Relaxed point defects in BaSrScO3Cl (P-421m)

Each is one defect in a periodic cell, named by the atoms that it adds and removes. Nearby atoms may have rearranged, and its site needn't be the most stable one. Unless it was free, the lattice is the bulk crystal's, which may come from another functional.

La in place of one Sr atom (Ba16Cl16LaO48Sc16Sr15, charge -1), loosely relaxed in r2SCAN:
112
Lattice="11.8027 0 0 0 11.8027 0 0 0 14.505" pbc="T T T"
O 0.866 3.816 0.794
O 4.886 7.839 0.925
O 4.774 1.526 0.997
O 7.326 4.134 0.998
O 10.373 7.726 0.997
O 1.187 10.273 0.997
O 10.301 1.452 1.051
O 7.318 10.263 1.06
Sr 7.389 1.47 1.347
Sr 4.703 4.203 1.315
Sr 1.253 7.653 1.316
Sr 10.321 10.337 1.347
Sr 1.294 1.469 1.356
Sr 10.322 4.242 1.355
Sr 7.354 7.541 1.354
Sr 4.589 10.303 1.354
Sc 1.61 4.56 2.635
Sc 4.394 7.344 2.787
Sc 4.454 1.465 2.917
Sc 7.402 4.405 2.94
Sc 10.317 7.404 2.917
Sc 1.454 10.352 2.94
Sc 10.316 1.463 3.015
O 2.98 2.986 3.04
O 0.035 5.929 3.036
Sc 7.374 10.323 3.026
O 5.904 5.889 3.125
O 2.939 8.853 3.127
O 2.946 0.014 3.158
O 8.867 5.896 3.157
O 11.795 0 3.306
O 8.853 2.942 3.308
O 11.782 2.93 3.302
O 8.835 8.847 3.323
O 5.897 11.786 3.319
O 8.838 11.788 3.311
O 5.915 2.942 3.359
O 5.888 8.838 3.378
O 11.795 8.864 3.359
O 2.973 5.924 3.477
Ba 1.484 1.564 4.944
Ba 10.417 4.435 4.944
Ba 7.368 1.481 5.048
Ba 4.405 4.447 4.995
Ba 1.495 7.355 4.995
Ba 7.342 7.352 4.992
Ba 4.403 10.291 4.993
Ba 10.334 10.317 5.047
Cl 4.396 1.462 6.118
Cl 10.339 1.484 6.128
Cl 7.411 4.444 6.114
Cl 10.313 7.347 6.12
Cl 1.493 10.362 6.113
Cl 4.429 7.376 6.226
Cl 7.358 10.306 6.158
Cl 1.491 4.439 6.252
Cl 1.462 1.472 8.357
Cl 7.367 1.47 8.376
Cl 4.438 4.428 8.424
Cl 10.324 4.411 8.356
Cl 1.478 7.389 8.422
Cl 7.341 7.373 8.39
Cl 4.424 10.292 8.388
Cl 10.322 10.318 8.377
Ba 4.421 1.451 9.461
Ba 10.33 1.484 9.474
Ba 1.46 4.415 9.53
Ba 7.39 4.414 9.478
Ba 4.413 7.37 9.539
Ba 10.312 7.363 9.461
Ba 1.47 10.333 9.477
Ba 7.36 10.316 9.487
O 8.845 5.897 11.121
O 2.945 11.796 11.121
O 8.851 11.801 11.104
O 2.954 2.929 11.191
O 11.782 5.903 11.193
O 8.837 8.851 11.242
O 5.901 11.788 11.243
O 0.003 0 11.254
O 5.911 2.929 11.278
O 11.771 2.919 11.306
O 8.852 2.953 11.258
O 2.947 5.896 11.266
O 5.895 5.883 11.306
O 2.933 8.845 11.31
O 11.781 8.861 11.278
O 5.889 8.839 11.37
Sc 7.381 1.464 11.528
Sc 4.436 4.377 11.521
Sc 1.427 7.386 11.521
Sc 10.316 10.332 11.529
Sc 1.479 1.493 11.565
Sc 10.345 4.429 11.563
Sc 7.385 7.363 11.571
Sc 4.413 10.336 11.568
Sr 10.218 1.364 13.146
Sr 7.527 4.508 13.133
Sr 1.557 10.477 13.133
Sr 4.346 1.395 13.152
Sr 4.382 7.331 13.194
Sr 10.247 7.296 13.152
Sr 7.482 10.431 13.152
O 1.715 1.234 13.483
O 7.584 1.258 13.454
O 4.214 4.315 13.462
La 1.723 4.671 13.473
O 10.089 4.666 13.482
O 1.366 7.163 13.463
O 7.591 7.165 13.491
O 4.217 10.542 13.49
O 10.112 10.536 13.455

La in place of one Sr atom (Ba16Cl16LaO48Sc16Sr15, atomic moments summing to 0.5 μB), loosely relaxed in r2SCAN:
112
Lattice="11.8027 0 0 0 11.8027 0 0 0 14.505" pbc="T T T"
O 0.896 3.845 0.804
O 10.374 1.527 1.037
O 4.741 1.628 0.986
O 7.266 4.196 1.001
O 4.693 7.644 0.981
O 10.476 7.693 0.987
O 1.248 10.212 1
O 7.225 10.17 1.031
Sr 1.297 1.451 1.346
Sr 7.337 1.528 1.349
Sr 10.303 4.246 1.346
Sr 4.626 4.313 1.347
Sr 1.364 7.577 1.347
Sr 10.38 10.286 1.349
Sr 7.312 7.504 1.36
Sr 4.554 10.26 1.36
Sc 1.5 4.451 2.68
Sc 4.444 1.483 2.902
Sc 7.385 4.419 2.946
Sc 4.433 7.383 2.907
Sc 10.335 7.393 2.903
Sc 1.469 10.335 2.946
Sc 10.315 1.463 2.989
Sc 7.376 10.326 2.979
O 2.951 0.015 3.136
O 2.951 2.978 3.082
O 0.028 5.902 3.082
O 8.868 5.9 3.137
O 5.916 5.906 3.198
O 2.957 8.866 3.199
O 8.843 11.793 3.231
O -0.001 2.949 3.318
O 8.849 2.946 3.276
O 2.969 5.918 3.251
O 8.85 8.848 3.273
O 5.898 11.8 3.27
O 11.799 11.799 3.273
O 5.901 2.958 3.36
O 0.008 8.851 3.36
O 5.902 8.852 3.374
Ba 1.48 1.531 4.963
Ba 7.37 1.48 5.027
Ba 10.383 4.43 4.964
Ba 4.392 4.451 4.976
Ba 1.502 7.342 4.976
Ba 7.377 7.368 5.009
Ba 4.419 10.327 5.008
Ba 10.333 10.32 5.027
Cl 4.4 1.486 6.12
Cl 10.331 1.478 6.116
Cl 7.396 4.441 6.109
Cl 10.34 7.351 6.121
Cl 1.491 10.346 6.109
Cl 7.377 10.327 6.14
Cl 1.484 4.433 6.19
Cl 4.429 7.378 6.155
Cl 1.463 1.481 8.375
Cl 7.369 1.479 8.377
Cl 4.434 4.425 8.411
Cl 10.334 4.413 8.376
Cl 1.475 7.385 8.411
Cl 7.357 7.376 8.384
Cl 4.426 10.307 8.384
Cl 10.332 10.319 8.378
Ba 4.42 1.458 9.478
Ba 10.33 1.479 9.481
Ba 1.465 4.414 9.505
Ba 7.388 4.425 9.481
Ba 4.431 7.381 9.509
Ba 10.311 7.37 9.478
Ba 1.475 10.337 9.48
Ba 7.369 10.319 9.489
O 8.854 0.002 11.118
O 8.847 5.9 11.129
O 2.95 11.798 11.129
O 2.939 2.955 11.243
O 0.004 5.889 11.242
O 2.947 5.898 11.193
O 0.002 0.003 11.255
O 5.901 2.943 11.334
O 8.855 2.952 11.258
O 5.892 5.892 11.311
O 2.943 8.842 11.311
O 8.845 8.853 11.253
O 11.795 8.851 11.333
O 5.903 11.795 11.253
O 0.004 2.955 11.396
O 5.891 8.842 11.379
Sc 4.428 4.402 11.54
Sc 1.452 7.378 11.539
Sc 1.48 1.477 11.562
Sc 7.381 1.467 11.551
Sc 10.33 4.431 11.562
Sc 7.386 7.373 11.573
Sc 4.423 10.336 11.573
Sc 10.319 10.332 11.55
Sr 10.221 1.368 13.149
Sr 7.514 4.523 13.137
Sr 4.358 7.309 13.141
Sr 1.571 10.463 13.136
Sr 4.345 1.391 13.154
Sr 10.244 7.295 13.154
Sr 7.482 10.431 13.156
La 1.626 4.577 13.335
O 1.714 1.249 13.484
O 7.591 1.26 13.475
O 4.123 4.478 13.481
O 10.104 4.666 13.484
O 1.526 7.076 13.48
O 7.589 7.17 13.499
O 4.221 10.539 13.499
O 10.115 10.542 13.475

La in place of one Sr atom (Ba32Cl32LaO96Sc32Sr31, charge +1), relaxed in r2SCAN:
224
Lattice="-11.8027 -11.8027 0 11.8027 -11.8027 0 0 -11.8027 14.505" pbc="T T T"
O 1.269 -7.584 0.914
O -1.252 -21.908 1.004
O -4.677 -19.398 0.991
O 1.264 -19.39 1.01
O -7.167 -16.019 0.99
O -1.249 -16.007 1.007
O 4.641 -16.015 1.009
O -10.547 -13.527 0.992
O -4.645 -13.496 1.008
O 1.258 -13.465 1.01
O 7.155 -13.5 1.009
O -7.154 -10.102 1.007
O -1.267 -10.12 1.009
O 4.654 -10.123 1.005
O -4.614 -7.593 1.01
O -1.27 -4.199 1.005
Sr 1.378 -22.016 1.356
Sr -1.363 -19.275 1.357
Sr 4.524 -19.275 1.358
Sr -4.52 -16.129 1.357
Sr 1.379 -16.13 1.358
Sr 7.275 -16.133 1.357
Sr -7.278 -13.371 1.357
Sr -1.382 -13.377 1.358
Sr 4.521 -13.38 1.357
Sr 10.415 -13.373 1.355
Sr 1.371 -10.284 1.368
Sr -4.525 -10.233 1.358
Sr 7.281 -10.238 1.354
Sr -1.431 -7.481 1.368
Sr 4.526 -7.486 1.353
Sr 1.365 -4.325 1.353
Sc -1.472 -22.126 2.931
Sc -4.435 -19.186 2.922
Sc 1.473 -19.182 2.942
Sc -7.376 -16.228 2.922
Sc -1.472 -16.225 2.934
Sc 4.429 -16.226 2.939
Sc -10.334 -13.286 2.923
Sc -4.433 -13.285 2.938
Sc 1.469 -13.286 2.945
Sc 7.369 -13.285 2.939
Sc -7.373 -10.324 2.934
Sc -1.477 -10.33 2.938
Sc 4.433 -10.329 2.932
Sc -4.434 -7.383 2.944
Sc 1.468 -7.384 2.896
Sc -1.477 -4.42 2.932
O -2.955 -17.706 3.118
O 2.951 -17.705 3.138
O -8.854 -11.807 3.118
O -2.954 -11.806 3.132
O 2.945 -11.8 3.136
O 8.851 -11.804 3.13
O -2.947 -5.908 3.136
O 2.94 -5.912 3.098
O 0 -23.61 3.23
O -2.955 -20.655 3.229
O 2.95 -20.656 3.244
O -5.909 -17.71 3.236
O -0.002 -17.705 3.244
O 5.9 -17.707 3.243
O -8.857 -14.761 3.236
O -2.953 -14.757 3.244
O 2.948 -14.755 3.243
O 8.848 -14.757 3.244
O -5.904 -11.805 3.245
O 5.898 -11.807 3.245
O -2.948 -8.853 3.25
O 2.942 -8.846 3.201
O 0.006 -5.911 3.201
O -0.001 -11.801 3.25
O 0.009 -8.844 3.332
O 0 -20.655 3.37
O -5.907 -14.759 3.362
O -0.001 -14.754 3.372
O 5.898 -14.757 3.377
O -5.902 -8.853 3.372
O 5.896 -8.853 3.369
O 0 -2.957 3.369
Ba -1.479 -25.08 5.011
Ba -4.425 -22.134 5.011
Ba 1.475 -22.136 5.006
Ba -7.381 -19.179 5.008
Ba -1.481 -19.18 5.006
Ba 4.424 -19.18 5.012
Ba -10.327 -16.234 5.008
Ba -4.428 -16.233 5.01
Ba 1.475 -16.231 5.012
Ba 7.375 -16.231 5.018
Ba -7.381 -13.28 5.01
Ba -1.481 -13.28 5.016
Ba 4.424 -13.28 5.018
Ba -4.428 -10.333 5.017
Ba 1.476 -10.325 5.01
Ba -1.472 -7.377 5.01
Cl 1.481 -25.076 6.128
Cl -1.48 -22.135 6.129
Cl 4.414 -22.137 6.135
Cl -4.421 -19.174 6.128
Cl 1.48 -19.175 6.13
Cl 7.384 -19.176 6.132
Cl -7.387 -16.24 6.123
Cl -1.482 -16.242 6.135
Cl 4.414 -16.242 6.143
Cl 10.322 -16.241 6.123
Cl -4.423 -13.275 6.129
Cl 1.479 -13.271 6.132
Cl 7.381 -13.274 6.133
Cl -1.48 -10.333 6.122
Cl 4.415 -10.334 6.123
Cl 1.482 -7.372 6.113
Cl 1.469 -28.025 8.375
Cl -1.471 -25.087 8.378
Cl 4.431 -25.086 8.38
Cl -4.433 -22.124 8.378
Cl 1.465 -22.124 8.391
Cl 7.366 -22.119 8.383
Cl -7.371 -19.185 8.375
Cl -1.47 -19.189 8.391
Cl 4.439 -19.187 8.408
Cl 10.335 -19.185 8.378
Cl -4.432 -16.223 8.379
Cl 1.467 -16.214 8.408
Cl 7.361 -16.23 8.392
Cl -1.466 -13.288 8.383
Cl 4.423 -13.293 8.392
Cl 1.469 -10.319 8.378
Ba 1.471 -19.182 9.44
Ba -1.475 -28.028 9.49
Ba -4.431 -25.085 9.494
Ba 1.473 -25.089 9.489
Ba -7.375 -22.128 9.49
Ba -1.485 -22.139 9.488
Ba 4.431 -22.142 9.494
Ba -10.326 -19.177 9.484
Ba -4.436 -19.18 9.489
Ba 7.386 -19.182 9.498
Ba -7.375 -16.226 9.491
Ba -1.488 -16.223 9.494
Ba 4.431 -16.223 9.504
Ba -4.43 -13.28 9.493
Ba 1.47 -13.267 9.499
Ba -1.474 -10.325 9.489
O -2.953 -29.508 11.137
O 2.952 -29.504 11.136
O -8.855 -23.607 11.136
O -2.953 -23.606 11.132
O 2.948 -23.597 11.141
O 8.852 -23.604 11.133
O -2.944 -17.705 11.141
O 2.925 -17.729 11.139
O 0.001 -29.502 11.258
O -2.954 -26.555 11.27
O 2.949 -26.551 11.262
O -5.903 -23.606 11.271
O -0.007 -23.593 11.268
O 5.899 -23.604 11.266
O -8.849 -20.652 11.258
O -2.94 -20.66 11.268
O 2.918 -20.624 11.274
O 8.849 -20.65 11.266
O -5.898 -17.704 11.263
O 0.029 -17.736 11.273
O 5.881 -17.709 11.318
O -2.951 -14.754 11.265
O 2.944 -14.772 11.318
O 0.003 -11.804 11.266
O 0.002 -32.454 11.362
O -5.911 -26.564 11.387
O 5.9 -26.555 11.389
O 0.002 -26.549 11.374
O -5.896 -20.651 11.374
O 5.884 -20.656 11.406
O 0.036 -20.618 11.428
O -0.004 -14.77 11.407
Sc -1.467 -30.975 11.559
Sc -4.415 -28.035 11.581
Sc 1.481 -28.034 11.566
Sc -7.382 -25.07 11.582
Sc -1.484 -25.077 11.571
Sc 4.421 -25.079 11.574
Sc -10.321 -22.121 11.559
Sc -4.423 -22.137 11.571
Sc 1.476 -22.148 11.565
Sc 7.383 -22.138 11.576
Sc -7.381 -19.173 11.566
Sc -1.495 -19.177 11.564
Sc 4.422 -19.185 11.564
Sc -4.426 -16.232 11.574
Sc 1.468 -16.232 11.565
Sc -1.486 -13.271 11.576
La 1.558 -19.097 13.143
Sr 4.343 -16.311 13.14
Sr 1.577 -30.88 13.155
Sr -1.559 -28.125 13.154
Sr 4.324 -28.133 13.156
Sr -4.326 -24.979 13.159
Sr 1.569 -25 13.152
Sr 7.476 -24.98 13.158
Sr -7.471 -22.213 13.155
Sr -1.578 -22.232 13.158
Sr 4.328 -22.243 13.158
Sr 10.233 -22.224 13.153
Sr -4.347 -19.085 13.151
Sr 7.536 -19.086 13.15
Sr -1.589 -16.327 13.158
Sr 1.567 -13.117 13.151
O -1.679 -30.769 13.493
O -4.197 -28.254 13.505
O 1.689 -28.238 13.498
O -7.602 -24.851 13.506
O -1.69 -24.862 13.5
O 4.191 -24.857 13.502
O 7.605 -22.352 13.5
O -10.115 -22.332 13.493
O -4.207 -22.343 13.5
O 1.693 -22.277 13.5
O -7.585 -18.965 13.498
O -1.626 -18.961 13.5
O 4.001 -19 13.493
O 1.653 -16.653 13.493
O -4.203 -16.461 13.501
O -1.7 -13.049 13.501
